Relaxed structures: Fm-3m Pt(100) on Fd-3m LaRu2(100)

4 cells of Pt(100) on 1 of LaRu2(100), with [01-1] along [011]; the film is strained by −2.7% and −2.7% in the plane and +4.0% along its normal. The learned potential PET-MAD placed the film on the substrate, for up to three pairs of terminations. DFT then relaxed up to 6 Å on each side of the interface, with the rest of the substrate held and the rest of the film rigid, and the same atoms of each slab alone.

The interface (La7Pt24Ru14), relaxed in r2SCAN+rVV10:
45
Lattice="5.4147 0 0 0 5.4147 0 0 0 38.4" pbc="T T F"
La 2.694 5.404 7.041
Ru 0.001 1.439 8.066
Ru 5.404 3.933 8.072
La 2.705 2.697 8.966
Ru 1.403 5.405 9.755
Ru 4.022 5.403 9.752
La 0 2.7 10.866
Ru 2.704 1.301 11.796
Ru 2.708 4.082 11.799
La 0 0 12.692
Ru 1.354 2.707 13.649
Ru 4.061 2.707 13.649
La 2.701 5.41 14.694
Ru 5.403 1.36 15.616
Ru 5.407 3.896 15.573
La 2.705 2.694 16.555
Ru 1.198 5.373 17.588
Ru 4.247 5.378 17.581
La 0.011 2.674 18.738
Ru 2.722 0.913 19.3
Ru 2.72 3.754 19.345
Pt 1.339 5.072 21.187
Pt 4.103 5.072 21.186
Pt 1.376 2.35 21.259
Pt 4.065 2.351 21.262
Pt 0.013 0.991 23.26
Pt 2.72 0.983 23.344
Pt 0.013 3.715 23.271
Pt 2.72 3.715 23.329
Pt 1.362 2.349 25.339
Pt 4.078 2.349 25.339
Pt 1.36 5.054 25.349
Pt 4.08 5.055 25.349
Pt 0.012 0.991 27.384
Pt 2.719 0.991 27.384
Pt 0.012 3.698 27.384
Pt 2.719 3.698 27.384
Pt 1.365 2.344 29.424
Pt 4.072 2.344 29.424
Pt 1.365 5.051 29.424
Pt 4.072 5.051 29.424
Pt 0.011 0.993 31.415
Pt 2.718 0.993 31.415
Pt 0.011 3.7 31.415
Pt 2.718 3.7 31.415

The strained slab of Fm-3m Pt(100) alone (Pt24), relaxed in r2SCAN+rVV10:
24
Lattice="5.4147 0 0 0 5.4147 0 0 0 24" pbc="T T F"
Pt 1.368 2.373 6.944
Pt 4.075 2.374 6.944
Pt 1.368 5.08 6.944
Pt 4.075 5.081 6.944
Pt 0.014 1.018 8.938
Pt 2.722 1.018 8.938
Pt 0.014 3.725 8.938
Pt 2.722 3.725 8.938
Pt 1.368 2.368 10.965
Pt 4.075 2.368 10.965
Pt 1.368 5.075 10.966
Pt 4.075 5.075 10.965
Pt 0.015 1.01 13.015
Pt 2.722 1.01 13.015
Pt 0.015 3.717 13.015
Pt 2.722 3.717 13.015
Pt 1.367 2.363 15.054
Pt 4.074 2.363 15.054
Pt 1.367 5.07 15.054
Pt 4.074 5.07 15.054
Pt 0.013 1.012 17.045
Pt 2.721 1.012 17.045
Pt 0.013 3.719 17.045
Pt 2.721 3.719 17.045

The interface (La7Pt24Ru14), relaxed in r2SCAN+rVV10:
45
Lattice="5.4147 0 0 0 5.4147 0 0 0 38.4" pbc="T T F"
Ru 5.407 4.433 6.777
La 2.695 2.785 7.011
Ru 1.491 0.049 8.285
Ru 3.904 0.055 8.276
La 5.407 2.683 9.115
Ru 2.697 4.03 10.107
Ru 2.702 1.54 10.166
La 5.409 5.4 11.135
Ru 1.354 2.707 12.1
Ru 4.061 2.707 12.1
La 2.707 0 13.057
Ru 0 1.354 14.014
Ru 0 4.061 14.014
La 2.716 2.699 14.974
Ru 1.272 5.404 15.948
Ru 4.184 5.403 15.939
La 0.02 2.707 16.973
Ru 2.735 1.211 17.82
Ru 2.732 4.239 17.808
La 0.028 0.014 19.205
Ru 2.732 2.733 19.624
Pt 1.38 1.376 21.433
Pt 4.086 1.376 21.433
Pt 1.38 4.077 21.437
Pt 4.086 4.077 21.435
Pt 0.026 0.019 23.49
Pt 2.734 0.019 23.506
Pt 0.026 2.726 23.512
Pt 2.734 2.725 23.582
Pt 1.376 1.367 25.562
Pt 4.091 1.367 25.561
Pt 1.376 4.082 25.561
Pt 4.091 4.082 25.561
Pt 0.026 0.017 27.6
Pt 2.733 0.017 27.6
Pt 0.026 2.724 27.6
Pt 2.733 2.724 27.6
Pt 1.378 1.369 29.64
Pt 4.085 1.369 29.64
Pt 1.378 4.077 29.64
Pt 4.085 4.077 29.64
Pt 0.024 0.018 31.63
Pt 2.732 0.018 31.63
Pt 0.024 2.726 31.63
Pt 2.732 2.726 31.63

The interface (La7Pt24Ru14), relaxed in r2SCAN+rVV10:
45
Lattice="5.4147 0 0 0 5.4147 0 0 0 38.4" pbc="T T F"
Ru 0.002 1.398 7.411
La 2.706 2.707 7.376
Ru 0.005 3.956 7.411
Ru 1.517 5.409 8.818
Ru 3.9 5.409 8.81
La 0.002 2.702 9.902
Ru 2.709 1.437 10.755
Ru 2.705 3.956 10.763
La 0 0 11.726
Ru 1.354 2.707 12.743
Ru 4.061 2.707 12.743
La 2.707 0 13.7
Ru 5.414 1.234 14.61
Ru 5.414 4.124 14.592
La 2.706 2.711 15.627
Ru 1.454 0 16.515
Ru 3.957 0 16.515
La 5.412 2.704 17.44
Ru 2.706 1.213 18.781
Ru 2.705 4.079 18.776
La 5.413 0 18.864
Pt 1.349 2.639 20.647
Pt 4.063 2.639 20.647
Pt 1.415 5.339 21.109
Pt 3.997 5.339 21.109
Pt 5.413 1.3 22.972
Pt 5.413 3.936 22.96
Pt 2.706 1.308 23.062
Pt 2.706 3.928 23.054
Pt 1.344 2.616 25.052
Pt 4.068 2.616 25.052
Pt 1.345 5.321 25.064
Pt 4.067 5.321 25.064
Pt 2.705 1.258 27.099
Pt 5.412 1.258 27.099
Pt 2.705 3.966 27.099
Pt 5.412 3.966 27.099
Pt 1.35 2.611 29.138
Pt 4.058 2.611 29.138
Pt 1.35 5.319 29.138
Pt 4.058 5.319 29.138
Pt 2.704 1.26 31.129
Pt 5.411 1.26 31.129
Pt 2.704 3.967 31.129
Pt 5.411 3.967 31.129
